Relaxed point defects in Hf2Zr2O (P4/mmm)

Each is one defect in a periodic cell, named by the atoms that it adds and removes. Nearby atoms may have rearranged, and its site needn't be the most stable one. Unless it was free, the lattice is the bulk crystal's, which may come from another functional.

One interstitial F atom (FHf32O16Zr32), relaxed in LDA with the lattice free:
81
Lattice="-8.9236 0 -8.7672 0 -8.9236 -8.7672 -17.8471 -17.8471 -17.5344" pbc="T T T"
Hf -22.309 -22.311 -30.683
O -22.314 -22.316 -28.494
Hf -20.083 -20.085 -26.324
Zr -20.086 -22.309 -24.12
O -17.848 -22.321 -24.12
Zr -22.307 -20.088 -24.12
Zr -17.859 -20.082 -24.12
Zr -20.08 -17.862 -24.12
O -17.853 -17.855 -24.12
O -22.318 -17.85 -24.12
Hf -15.621 -20.077 -21.933
Hf -17.855 -17.857 -21.932
Hf -20.074 -15.623 -21.933
Hf -15.621 -15.623 -21.93
Zr -15.621 -17.852 -19.754
Zr -17.85 -15.623 -19.754
Zr -13.393 -15.623 -19.754
Zr -15.621 -13.395 -19.754
Zr -13.387 -20.085 -19.737
O -17.852 -17.854 -19.746
O -13.39 -17.854 -19.746
Zr -20.083 -13.39 -19.737
O -17.852 -13.393 -19.746
O -13.39 -13.393 -19.746
Hf -13.386 -17.859 -17.557
Hf -15.621 -15.623 -17.644
Hf -17.857 -13.388 -17.557
Hf -13.386 -13.388 -17.557
Hf -11.159 -11.162 -17.557
Hf -11.151 -15.623 -17.54
Hf -15.621 -11.153 -17.54
Hf -17.855 -8.934 -17.541
Hf -13.388 -8.934 -17.541
F -15.621 -15.623 -15.353
Zr -13.284 -15.623 -15.353
Zr -8.937 -15.623 -15.353
O -13.395 -13.397 -15.353
Zr -11.156 -13.385 -15.353
O -8.929 -13.392 -15.353
Zr -15.621 -13.287 -15.353
Zr -13.383 -11.159 -15.353
Zr -8.936 -11.165 -15.353
Zr -15.621 -8.94 -15.353
O -13.39 -8.931 -15.353
Zr -11.163 -8.938 -15.353
O -8.924 -8.926 -15.353
Hf -8.931 -13.39 -13.165
Hf -6.698 -11.17 -13.166
Hf -13.388 -8.934 -13.165
Hf -11.168 -6.7 -13.166
Hf -11.159 -11.162 -13.15
Hf -8.933 -8.936 -13.149
Hf -4.462 -8.936 -13.149
Hf -6.698 -6.7 -13.062
Hf -8.933 -4.464 -13.149
Zr -8.932 -11.162 -10.97
Zr -4.464 -11.162 -10.97
Zr -11.159 -8.934 -10.97
O -8.929 -8.931 -10.96
Zr -6.698 -8.928 -10.953
O -4.467 -8.931 -10.96
Zr -8.926 -6.7 -10.953
Zr -4.469 -6.7 -10.953
Zr -11.159 -4.466 -10.97
O -8.929 -4.469 -10.96
Zr -6.698 -4.472 -10.953
Hf -6.698 -6.7 -8.777
Hf -2.244 -6.7 -8.773
Hf -8.931 -4.466 -8.774
Hf -4.464 -4.466 -8.774
Hf -6.698 -2.247 -8.773
Zr -4.458 -6.7 -6.586
Zr -0.111 -6.7 -6.586
Zr -6.698 -4.46 -6.586
O -4.466 -4.469 -6.586
Zr -6.698 -0.113 -6.586
Hf -4.464 -4.466 -4.398
Hf -2.236 -2.238 -4.383
Zr -0.008 -2.238 -2.202
Zr -2.236 -0.01 -2.202
Hf -0.01 -0.012 -0.023
